Relaxed structures from a DFT study of one CH4 molecule on free-standing monolayer h-BN with a ten-atom hole (two fused rings) whose 8 rim atoms each carry one H; the relaxed defect's two sides differ

They can include metastable forms, forms that only their symmetry keeps from distorting, and reference structures, such as a clean host or a free molecule. Many lattices were held, and may come from another functional. Learned potentials proposed many of the starting structures, and made any amorphous part.

A sheet (43 B, 1 C, 12 H and 43 N atoms), relaxed in r2SCAN+rVV10:
99
Lattice="14.9898 8.6544 0 -14.9898 8.6544 0 0 0 14" pbc="T T F"
H -0.902 1.915 5.492
H 12.881 8.478 5.493
B -1.911 2.541 5.642
B 11.835 9.039 5.642
N -3.15 1.819 5.68
B -4.399 2.54 5.819
N -1.887 3.963 5.786
N 10.614 8.307 5.785
H 0.619 3.019 5.873
N -4.386 3.976 5.885
N 0.62 4.025 5.907
B -3.135 4.693 5.874
B -0.63 4.694 5.871
N 9.359 6.135 5.946
B 10.609 6.853 5.869
B 9.358 9.022 5.872
N 9.354 10.465 5.884
N -3.176 14.759 5.904
H -2.305 15.264 5.871
N -6.878 3.971 6.033
B -5.633 4.696 5.987
B 1.868 4.694 6.019
N -5.628 6.135 6.04
N -3.131 6.132 5.953
N -0.634 6.136 5.95
N 1.871 6.137 6.04
N 6.865 6.135 6.031
B -4.379 6.854 6.016
B -1.881 6.855 5.975
B 0.618 6.853 6.019
B 8.113 6.855 5.972
N -1.88 8.296 6.034
N 8.114 8.3 5.951
B 6.865 9.019 6.016
N 6.863 10.461 6.041
B 8.107 11.185 5.987
N -4.379 12.62 6.034
B -5.626 13.346 6.013
B -3.131 13.344 6.014
N 3.124 3.967 6.108
N 5.619 3.972 6.125
B -8.125 4.691 6.132
B 4.373 4.695 6.103
B 6.868 4.693 6.073
N 4.369 6.135 6.074
B -6.875 6.855 6.121
B 3.118 6.856 6.074
B 5.617 6.856 6.053
N -6.875 8.297 6.141
N -4.378 8.295 6.055
N 0.619 8.295 6.075
N 3.119 8.297 6.103
N 5.617 8.298 6.056
B -5.627 9.017 6.098
B -3.129 9.016 6.054
B -0.63 9.014 6.078
B 1.868 9.016 6.121
B 4.367 9.019 6.103
N -5.626 10.459 6.096
N -3.129 10.457 6.072
N -0.63 10.457 6.129
N 4.367 10.459 6.146
B -6.874 11.183 6.113
B -4.378 11.18 6.069
B -1.88 11.174 6.102
B 5.616 11.181 6.124
N -6.874 12.625 6.068
N -1.874 12.62 6.104
B 3.145 2.545 6.214
N -8.119 6.132 6.176
B -8.123 9.018 6.198
N -8.121 10.463 6.174
N 1.868 10.456 6.182
B -9.368 11.185 6.189
B 0.62 11.174 6.194
B 3.118 11.18 6.204
N 5.62 12.62 6.178
B -0.631 13.313 6.208
H -0.635 14.509 6.245
H 2.107 1.95 6.258
N -10.605 6.123 6.332
B -9.367 6.852 6.267
N -9.367 8.298 6.275
B -10.62 9.016 6.347
N -10.621 10.469 6.269
N 0.613 12.618 6.27
N 3.12 12.618 6.279
B 1.872 13.344 6.349
B 4.372 13.34 6.269
B -11.853 6.843 6.441
N -11.821 8.267 6.479
H -12.693 8.768 6.54
N 1.92 14.758 6.481
H 1.05 15.264 6.543
H -0.073 0.045 6.989
C 14.845 8.708 8.079
H -1.023 0.635 8.361
H 0.749 0.508 8.508
H -0.248 16.342 8.45

A sheet (43 B, 1 C, 12 H and 43 N atoms), relaxed in r2SCAN+rVV10:
99
Lattice="14.9898 8.6544 0 -14.9898 8.6544 0 0 0 14" pbc="T T F"
N -11.815 8.258 5.424
H -12.689 8.76 5.41
N 1.928 14.753 5.397
H 1.056 15.259 5.387
B 3.145 15.49 5.429
B -9.356 6.842 5.531
N -9.357 8.287 5.543
B -10.61 9.005 5.512
N 0.626 12.607 5.514
N 3.132 12.608 5.507
B -0.62 13.299 5.531
B 1.883 13.335 5.468
B 4.383 13.33 5.514
H -0.624 14.493 5.475
N 4.395 14.768 5.484
H -0.876 1.883 5.638
H 2.122 1.937 5.613
B 3.159 2.534 5.618
N -8.108 6.121 5.576
N -5.615 6.123 5.65
B -6.863 6.844 5.617
N -6.863 8.285 5.623
N 3.132 8.288 5.648
H 12.918 8.466 5.62
B -8.112 9.006 5.595
B 1.882 9.006 5.632
B 4.38 9.009 5.634
N -0.617 10.445 5.619
N 1.881 10.446 5.585
N 4.38 10.449 5.596
N 6.876 10.449 5.634
N -10.608 10.457 5.577
N -8.11 10.45 5.619
B -9.355 11.174 5.617
B -1.867 11.161 5.632
B 0.632 11.163 5.573
B 3.13 11.17 5.561
B 5.628 11.17 5.597
B 8.121 11.173 5.644
N -1.863 12.605 5.61
N 5.632 12.609 5.563
N 8.125 12.613 5.63
B 6.877 13.334 5.588
B -1.888 2.52 5.663
H 0.631 3.01 5.724
N -1.871 3.947 5.69
N -4.37 3.962 5.673
N 0.633 4.016 5.718
N 3.139 3.959 5.668
N 5.632 3.96 5.655
B -5.619 4.683 5.652
B -3.119 4.679 5.685
B -0.617 4.683 5.702
B 1.883 4.686 5.693
B 4.387 4.685 5.667
B 6.881 4.682 5.669
N -3.117 6.12 5.687
N -0.621 6.126 5.694
N 1.886 6.129 5.686
N 4.383 6.125 5.675
N 6.878 6.124 5.678
N 9.371 6.123 5.682
B -4.366 6.842 5.67
B -1.868 6.843 5.687
B 0.632 6.844 5.683
B 3.133 6.847 5.671
B 5.63 6.846 5.671
B 8.126 6.844 5.679
B 10.623 6.841 5.68
N -4.366 8.283 5.669
N -1.868 8.284 5.675
N 0.632 8.285 5.659
N 5.63 8.288 5.657
N 8.128 8.288 5.674
N 10.632 8.295 5.672
B -5.615 9.005 5.652
B -3.117 9.004 5.671
B -0.617 9.003 5.653
B 6.878 9.008 5.656
B 9.374 9.01 5.672
B 11.86 9.023 5.651
N -5.614 10.446 5.66
N -3.117 10.444 5.663
N 9.37 10.452 5.665
N 11.863 10.456 5.662
B -6.862 11.17 5.651
B -4.367 11.166 5.665
B 10.609 11.179 5.669
N -6.863 12.612 5.67
N -4.368 12.605 5.668
B -5.614 13.333 5.677
B -3.12 13.329 5.654
N -3.164 14.746 5.683
H -2.293 15.252 5.679
H 0.091 17.227 6.856
C 0.402 16.823 7.82
H -13.501 8.208 7.903
H 0.069 15.787 7.904
H -0.05 0.109 8.613

A sheet (43 B, 1 C, 12 H and 43 N atoms), relaxed in r2SCAN+rVV10:
99
Lattice="14.9898 8.6544 0 -14.9898 8.6544 0 0 0 14" pbc="T T F"
H -0.561 0.82 5.479
H -14.173 8.344 5.507
H -0.834 16.394 5.783
C 14.837 8.575 5.945
H -0.054 0.101 7.017
H -12.695 8.765 7.511
H 1.047 15.26 7.502
N -11.823 8.264 7.575
N 1.917 14.755 7.569
B 3.134 15.494 7.615
B -10.623 9.013 7.709
B 1.869 13.341 7.705
N 4.382 14.774 7.729
H 2.104 1.948 7.766
B 3.142 2.542 7.822
B -9.37 6.849 7.797
N -9.37 8.295 7.786
N -10.624 10.466 7.781
N 0.61 12.616 7.784
N 3.117 12.615 7.778
B 4.369 13.337 7.792
H -0.636 14.506 7.826
N 3.121 3.965 7.927
N 5.616 3.969 7.927
B 4.37 4.692 7.942
N -8.123 6.129 7.888
B -6.879 6.852 7.94
N -6.878 8.294 7.92
N 3.116 8.294 7.946
B -8.127 9.015 7.864
B 1.865 9.013 7.926
N -8.125 10.459 7.885
N -0.633 10.454 7.918
N 1.865 10.454 7.869
N 4.364 10.457 7.913
B -9.371 11.182 7.865
B -6.877 11.18 7.946
B -1.883 11.172 7.946
B 0.616 11.171 7.856
B 3.115 11.177 7.853
B 5.612 11.178 7.938
N -1.877 12.617 7.948
N 5.616 12.617 7.886
B -0.634 13.31 7.85
B 6.861 13.343 7.93
B 1.865 4.691 8.009
B 6.865 4.69 7.982
N -5.631 6.132 8.015
N 1.868 6.134 7.995
N 4.366 6.132 7.973
N 6.862 6.132 8.025
B -4.382 6.851 8.033
B 0.615 6.85 8.015
B 3.115 6.854 7.969
B 5.614 6.853 8
N -4.381 8.293 7.997
N -1.883 8.293 8.008
N 0.616 8.292 7.965
N 5.613 8.295 7.999
B -5.63 9.014 7.959
B -3.133 9.013 7.994
B -0.633 9.011 7.964
B 4.364 9.016 7.952
B 6.861 9.016 8.042
N -5.629 10.456 7.962
N -3.132 10.455 7.977
N 6.859 10.458 8.019
B -4.382 11.177 7.985
N -6.878 12.622 7.989
N -4.382 12.617 8.02
N 8.108 12.622 8.025
B -5.629 13.343 8.041
B -3.134 13.341 8.035
H 0.615 3.015 8.141
N 0.617 4.022 8.11
B -5.636 4.693 8.064
N -3.134 6.129 8.087
N -0.637 6.133 8.079
N 9.355 6.132 8.106
B -1.884 6.852 8.062
B 8.109 6.852 8.083
N 8.11 8.297 8.103
B 8.103 11.182 8.068
N -3.178 14.757 8.136
N -4.389 3.973 8.155
N -1.889 3.959 8.236
B -3.137 4.69 8.16
B -0.634 4.691 8.15
B 10.606 6.851 8.175
B 9.355 9.019 8.175
N 9.351 10.462 8.162
B 10.589 11.191 8.219
H -2.308 15.262 8.17
N 10.612 8.304 8.255
N 11.838 10.47 8.347
B -1.912 2.536 8.374
B 11.833 9.036 8.384
H -0.903 1.91 8.512
H 12.881 8.476 8.521

A sheet (43 B, 8 H and 43 N atoms), relaxed in r2SCAN+rVV10:
94
Lattice="14.9898 8.6544 0 -14.9898 8.6544 0 0 0 14" pbc="T T F"
H -12.692 8.769 6.634
H 1.048 15.261 6.646
B -11.852 6.842 6.722
N -11.821 8.266 6.682
N 1.921 14.758 6.691
N -10.604 6.122 6.819
B -10.619 9.015 6.799
B 1.873 13.343 6.815
H 2.111 1.952 6.86
B 3.148 2.546 6.91
B -9.365 6.851 6.878
N -9.366 8.296 6.866
B -8.122 9.016 6.942
N -10.619 10.468 6.867
B -9.365 11.184 6.946
N 0.615 12.617 6.89
N 3.122 12.617 6.878
B -0.63 13.31 6.943
B 4.374 13.339 6.884
H -0.634 14.506 6.907
N 3.128 3.968 7.011
N 5.622 3.971 7.005
B -8.123 4.69 7.006
B 4.376 4.695 7.025
N -8.118 6.131 6.965
B -6.873 6.854 7.015
N -6.873 8.295 6.998
N 3.122 8.297 7.042
B -5.625 9.015 7.041
B 1.871 9.016 7.025
B 4.37 9.018 7.044
N -8.12 10.461 6.964
N -5.625 10.457 7.044
N -0.628 10.455 7.016
N 1.871 10.456 6.972
N 4.369 10.459 7.007
B -6.872 11.18 7.024
B -1.878 11.172 7.041
B 0.622 11.173 6.96
B 3.12 11.18 6.952
B 5.618 11.18 7.022
N -1.872 12.616 7.039
N 5.621 12.619 6.97
N -6.875 3.969 7.089
B -5.63 4.694 7.122
B 1.873 4.695 7.086
B 6.871 4.691 7.056
N -5.626 6.133 7.085
N -0.631 6.136 7.145
N 1.875 6.138 7.081
N 4.372 6.135 7.058
N 6.868 6.133 7.096
B -4.376 6.852 7.107
B -1.878 6.854 7.133
B 0.622 6.853 7.098
B 3.122 6.857 7.059
B 5.62 6.856 7.08
B 8.115 6.854 7.142
N -4.376 8.293 7.08
N -1.878 8.294 7.094
N 0.622 8.295 7.06
N 5.619 8.297 7.083
B -3.127 9.014 7.082
B -0.628 9.013 7.058
B 6.867 9.018 7.114
N -3.127 10.455 7.069
N 6.865 10.46 7.092
B -4.377 11.177 7.069
B 8.11 11.183 7.126
N -6.873 12.623 7.063
N -4.378 12.616 7.096
B -5.624 13.343 7.109
B -3.13 13.339 7.112
B -4.393 2.536 7.227
H 0.622 3.019 7.183
N -4.381 3.973 7.19
N -1.882 3.958 7.238
N 0.624 4.026 7.165
B -3.13 4.69 7.195
B -0.627 4.693 7.188
N -3.128 6.13 7.151
N 9.36 6.133 7.159
B 10.612 6.85 7.211
N 8.116 8.298 7.161
B 9.362 9.02 7.206
N 9.358 10.462 7.195
N -3.175 14.755 7.199
H -2.304 15.26 7.224
N -3.139 1.812 7.293
B -1.9 2.531 7.3
N 10.62 8.304 7.255
B 11.848 9.034 7.31
H -0.888 1.893 7.354
H 12.906 8.477 7.366
